Relaxed structures: Rb4ClBr3

A uniaxial stress strained Rb4ClBr3 along [110]. Positive strain is tensile. The atoms and the rest of the lattice relaxed, so that the only stress is the imposed one.

Rb4ClBr3 (Pm-3m), relaxed in HSE06 (our DFT code):
{"group": "Pm-3m", "cell": {"a": 6.905}, "sites": [["Br", "3d", 0, 0, 0.5], ["Cl", "1b", 0.5, 0.5, 0.5], ["Rb", "1a", 0, 0, 0], ["Rb", "3c", 0, 0.5, 0.5]]}

Rb4ClBr3 (Pm-3m), relaxed in BEEF-vdW (VASP):
{"group": "Pm-3m", "cell": {"a": 7.013}, "sites": [["Br", "3d", 0, 0, 0.5], ["Cl", "1b", 0.5, 0.5, 0.5], ["Rb", "1a", 0, 0, 0], ["Rb", "3c", 0, 0.5, 0.5]]}

Rb4ClBr3 (Pm-3m), relaxed in PBEsol+D3(BJ) (SIESTA):
{"group": "Pm-3m", "cell": {"a": 6.662}, "sites": [["Br", "3d", 0, 0, 0.5], ["Cl", "1b", 0.5, 0.5, 0.5], ["Rb", "1a", 0, 0, 0], ["Rb", "3c", 0, 0.5, 0.5]]}

Rb4ClBr3 (Pm-3m), -2.4% uniaxial strain along [110], relaxed in HSE06 (our DFT code):
{"group": "Cmmm", "cell": {"a": 9.531, "b": 9.903, "c": 6.912}, "sites": [["Br", "2d", 0, 0, 0.5], ["Br", "4e", 0.25, 0.25, 0], ["Cl", "2c", 0, 0.5, 0.5], ["Rb", "2a", 0, 0, 0], ["Rb", "2b", 0, 0.5, 0], ["Rb", "4f", 0.25, 0.25, 0.5]]}

Rb4ClBr3 (Pm-3m), -2.4% uniaxial strain along [110], relaxed in PBEsol (our DFT code):
{"group": "Cmmm", "cell": {"a": 9.355, "b": 9.733, "c": 6.784}, "sites": [["Br", "2d", 0, 0, 0.5], ["Br", "4e", 0.25, 0.25, 0], ["Cl", "2c", 0, 0.5, 0.5], ["Rb", "2a", 0, 0, 0], ["Rb", "2b", 0, 0.5, 0], ["Rb", "4f", 0.25, 0.25, 0.5]]}

Rb4ClBr3 (Pm-3m), -2.4% uniaxial strain along [110], relaxed in r2SCAN (our DFT code):
{"group": "Cmmm", "cell": {"a": 9.465, "b": 9.849, "c": 6.862}, "sites": [["Br", "2d", 0, 0, 0.5], ["Br", "4e", 0.25, 0.25, 0], ["Cl", "2c", 0, 0.5, 0.5], ["Rb", "2a", 0, 0, 0], ["Rb", "2b", 0, 0.5, 0], ["Rb", "4f", 0.25, 0.25, 0.5]]}

Rb4ClBr3 (Pm-3m), -2.4% uniaxial strain along [110], relaxed in BEEF-vdW (VASP):
{"group": "Cmmm", "cell": {"a": 9.68, "b": 10.06, "c": 7.02}, "sites": [["Br", "2d", 0, 0, 0.5], ["Br", "4e", 0.25, 0.25, 0], ["Cl", "2c", 0, 0.5, 0.5], ["Rb", "2a", 0, 0, 0], ["Rb", "2b", 0, 0.5, 0], ["Rb", "4f", 0.25, 0.25, 0.5]]}

Rb4ClBr3 (Pm-3m), -2.4% uniaxial strain along [110], relaxed in PBEsol+D3(BJ) (SIESTA):
{"group": "Cmmm", "cell": {"a": 9.195, "b": 9.593, "c": 6.663}, "sites": [["Br", "2d", 0, 0, 0.5], ["Br", "4e", 0.25, 0.25, 0], ["Cl", "2c", 0, 0.5, 0.5], ["Rb", "2a", 0, 0, 0], ["Rb", "2b", 0, 0.5, 0], ["Rb", "4f", 0.25, 0.25, 0.5]]}

Rb4ClBr3 (Pm-3m), -1.2% uniaxial strain along [110], relaxed in HSE06 (our DFT code):
{"group": "Cmmm", "cell": {"a": 9.648, "b": 9.833, "c": 6.909}, "sites": [["Br", "2d", 0, 0, 0.5], ["Br", "4e", 0.25, 0.25, 0], ["Cl", "2c", 0, 0.5, 0.5], ["Rb", "2a", 0, 0, 0], ["Rb", "2b", 0, 0.5, 0], ["Rb", "4f", 0.25, 0.25, 0.5]]}

Rb4ClBr3 (Pm-3m), -1.2% uniaxial strain along [110], relaxed in PBEsol (our DFT code):
{"group": "Cmmm", "cell": {"a": 9.47, "b": 9.658, "c": 6.781}, "sites": [["Br", "2d", 0, 0, 0.5], ["Br", "4e", 0.25, 0.25, 0], ["Cl", "2c", 0, 0.5, 0.5], ["Rb", "2a", 0, 0, 0], ["Rb", "2b", 0, 0.5, 0], ["Rb", "4f", 0.25, 0.25, 0.5]]}

Rb4ClBr3 (Pm-3m), -1.2% uniaxial strain along [110], relaxed in r2SCAN (our DFT code):
{"group": "Cmmm", "cell": {"a": 9.581, "b": 9.772, "c": 6.86}, "sites": [["Br", "2d", 0, 0, 0.5], ["Br", "4e", 0.25, 0.25, 0], ["Cl", "2c", 0, 0.5, 0.5], ["Rb", "2a", 0, 0, 0], ["Rb", "2b", 0, 0.5, 0], ["Rb", "4f", 0.25, 0.25, 0.5]]}

Rb4ClBr3 (Pm-3m), -1.2% uniaxial strain along [110], relaxed in BEEF-vdW (VASP):
{"group": "Cmmm", "cell": {"a": 9.799, "b": 9.988, "c": 7.017}, "sites": [["Br", "2d", 0, 0, 0.5], ["Br", "4e", 0.25, 0.25, 0], ["Cl", "2c", 0, 0.5, 0.5], ["Rb", "2a", 0, 0, 0], ["Rb", "2b", 0, 0.5, 0], ["Rb", "4f", 0.25, 0.25, 0.5]]}

Rb4ClBr3 (Pm-3m), -1.2% uniaxial strain along [110], relaxed in PBEsol+D3(BJ) (SIESTA):
{"group": "Cmmm", "cell": {"a": 9.308, "b": 9.507, "c": 6.663}, "sites": [["Br", "2d", 0, 0, 0.5], ["Br", "4e", 0.25, 0.25, 0], ["Cl", "2c", 0, 0.5, 0.5], ["Rb", "2a", 0, 0, 0], ["Rb", "2b", 0, 0.5, 0], ["Rb", "4f", 0.25, 0.25, 0.5]]}

Rb4ClBr3 (Pm-3m), +1.2% uniaxial strain along [110], relaxed in HSE06 (our DFT code):
{"group": "Cmmm", "cell": {"a": 9.699, "b": 9.882, "c": 6.899}, "sites": [["Br", "2d", 0, 0, 0.5], ["Br", "4e", 0.25, 0.25, 0], ["Cl", "2c", 0, 0.5, 0.5], ["Rb", "2a", 0, 0, 0], ["Rb", "2b", 0, 0.5, 0], ["Rb", "4f", 0.25, 0.25, 0.5]]}

Rb4ClBr3 (Pm-3m), +1.2% uniaxial strain along [110], relaxed in PBEsol (our DFT code):
{"group": "Cmmm", "cell": {"a": 9.513, "b": 9.7, "c": 6.774}, "sites": [["Br", "2d", 0, 0, 0.5], ["Br", "4e", 0.25, 0.25, 0], ["Cl", "2c", 0, 0.5, 0.5], ["Rb", "2a", 0, 0, 0], ["Rb", "2b", 0, 0.5, 0], ["Rb", "4f", 0.25, 0.25, 0.5]]}

Rb4ClBr3 (Pm-3m), +1.2% uniaxial strain along [110], relaxed in r2SCAN (our DFT code):
{"group": "Cmmm", "cell": {"a": 9.622, "b": 9.814, "c": 6.853}, "sites": [["Br", "2d", 0, 0, 0.5], ["Br", "4e", 0.25, 0.25, 0], ["Cl", "2c", 0, 0.5, 0.5], ["Rb", "2a", 0, 0, 0], ["Rb", "2b", 0, 0.5, 0], ["Rb", "4f", 0.25, 0.25, 0.5]]}

Rb4ClBr3 (Pm-3m), +1.2% uniaxial strain along [110], relaxed in BEEF-vdW (VASP):
{"group": "Cmmm", "cell": {"a": 9.848, "b": 10.037, "c": 7.007}, "sites": [["Br", "2d", 0, 0, 0.5], ["Br", "4e", 0.25, 0.25, 0], ["Cl", "2c", 0, 0.5, 0.5], ["Rb", "2a", 0, 0, 0], ["Rb", "2b", 0, 0.5, 0], ["Rb", "4f", 0.25, 0.25, 0.5]]}

Rb4ClBr3 (Pm-3m), +1.2% uniaxial strain along [110], relaxed in PBEsol+D3(BJ) (SIESTA):
{"group": "Cmmm", "cell": {"a": 9.337, "b": 9.534, "c": 6.66}, "sites": [["Br", "2d", 0, 0, 0.5], ["Br", "4e", 0.25, 0.25, 0], ["Cl", "2c", 0, 0.5, 0.5], ["Rb", "2a", 0, 0, 0], ["Rb", "2b", 0, 0.5, 0], ["Rb", "4f", 0.25, 0.25, 0.5]]}

Rb4ClBr3 (Pm-3m), +2.4% uniaxial strain along [110], relaxed in HSE06 (our DFT code):
{"group": "Cmmm", "cell": {"a": 9.635, "b": 9.999, "c": 6.892}, "sites": [["Br", "2d", 0, 0, 0.5], ["Br", "4e", 0.25, 0.25, 0], ["Cl", "2c", 0, 0.5, 0.5], ["Rb", "2a", 0, 0, 0], ["Rb", "2b", 0, 0.5, 0], ["Rb", "4f", 0.25, 0.25, 0.5]]}

Rb4ClBr3 (Pm-3m), +2.4% uniaxial strain along [110], relaxed in PBEsol (our DFT code):
{"group": "Cmmm", "cell": {"a": 9.443, "b": 9.815, "c": 6.768}, "sites": [["Br", "2d", 0, 0, 0.5], ["Br", "4e", 0.25, 0.25, 0], ["Cl", "2c", 0, 0.5, 0.5], ["Rb", "2a", 0, 0, 0], ["Rb", "2b", 0, 0.5, 0], ["Rb", "4f", 0.25, 0.25, 0.5]]}

Rb4ClBr3 (Pm-3m), +2.4% uniaxial strain along [110], relaxed in r2SCAN (our DFT code):
{"group": "Cmmm", "cell": {"a": 9.549, "b": 9.93, "c": 6.848}, "sites": [["Br", "2d", 0, 0, 0.5], ["Br", "4e", 0.25, 0.25, 0], ["Cl", "2c", 0, 0.5, 0.5], ["Rb", "2a", 0, 0, 0], ["Rb", "2b", 0, 0.5, 0], ["Rb", "4f", 0.25, 0.25, 0.5]]}

Rb4ClBr3 (Pm-3m), +2.4% uniaxial strain along [110], relaxed in BEEF-vdW (VASP):
{"group": "Cmmm", "cell": {"a": 9.782, "b": 10.156, "c": 7.001}, "sites": [["Br", "2d", 0, 0, 0.5], ["Br", "4e", 0.25, 0.25, 0], ["Cl", "2c", 0, 0.5, 0.5], ["Rb", "2a", 0, 0, 0], ["Rb", "2b", 0, 0.5, 0], ["Rb", "4f", 0.25, 0.25, 0.5]]}

Rb4ClBr3 (Pm-3m), +2.4% uniaxial strain along [110], relaxed in PBEsol+D3(BJ) (SIESTA):
{"group": "Cmmm", "cell": {"a": 9.255, "b": 9.647, "c": 6.658}, "sites": [["Br", "2d", 0, 0, 0.5], ["Br", "4e", 0.25, 0.25, 0], ["Cl", "2c", 0, 0.5, 0.5], ["Rb", "2a", 0, 0, 0], ["Rb", "2b", 0, 0.5, 0], ["Rb", "4f", 0.25, 0.25, 0.5]]}

Rb4ClBr3 (Pm-3m), +2.4% uniaxial strain along [110], other dimensions held, relaxed in HSE06 (our DFT code):
{"group": "Cmmm", "cell": {"a": 9.765, "b": 9.999, "c": 6.905}, "sites": [["Br", "2d", 0, 0, 0.5], ["Br", "4e", 0.25, 0.25, 0], ["Cl", "2c", 0, 0.5, 0.5], ["Rb", "2a", 0, 0, 0], ["Rb", "2b", 0, 0.5, 0], ["Rb", "4f", 0.25, 0.25, 0.5]]}

Rb4ClBr3 (Pm-3m), +2.4% uniaxial strain along [110], other dimensions held, relaxed in PBEsol (our DFT code):
{"group": "Cmmm", "cell": {"a": 9.585, "b": 9.815, "c": 6.778}, "sites": [["Br", "2d", 0, 0, 0.5], ["Br", "4e", 0.25, 0.25, 0], ["Cl", "2c", 0, 0.5, 0.5], ["Rb", "2a", 0, 0, 0], ["Rb", "2b", 0, 0.5, 0], ["Rb", "4f", 0.25, 0.25, 0.5]]}

Rb4ClBr3 (Pm-3m), +2.4% uniaxial strain along [110], other dimensions held, relaxed in r2SCAN (our DFT code):
{"group": "Cmmm", "cell": {"a": 9.697, "b": 9.93, "c": 6.857}, "sites": [["Br", "2d", 0, 0, 0.5], ["Br", "4e", 0.25, 0.25, 0], ["Cl", "2c", 0, 0.5, 0.5], ["Rb", "2a", 0, 0, 0], ["Rb", "2b", 0, 0.5, 0], ["Rb", "4f", 0.25, 0.25, 0.5]]}

Rb4ClBr3 (Pm-3m), +2.4% uniaxial strain along [110], other dimensions held, relaxed in BEEF-vdW (VASP):
{"group": "Cmmm", "cell": {"a": 9.918, "b": 10.156, "c": 7.013}, "sites": [["Br", "2d", 0, 0, 0.5], ["Br", "4e", 0.25, 0.25, 0], ["Cl", "2c", 0, 0.5, 0.5], ["Rb", "2a", 0, 0, 0], ["Rb", "2b", 0, 0.5, 0], ["Rb", "4f", 0.25, 0.25, 0.5]]}

Rb4ClBr3 (Pm-3m), +2.4% uniaxial strain along [110], other dimensions held, relaxed in PBEsol+D3(BJ) (SIESTA):
{"group": "Cmmm", "cell": {"a": 9.421, "b": 9.647, "c": 6.662}, "sites": [["Br", "2d", 0, 0, 0.5], ["Br", "4e", 0.25, 0.25, 0], ["Cl", "2c", 0, 0.5, 0.5], ["Rb", "2a", 0, 0, 0], ["Rb", "2b", 0, 0.5, 0], ["Rb", "4f", 0.25, 0.25, 0.5]]}
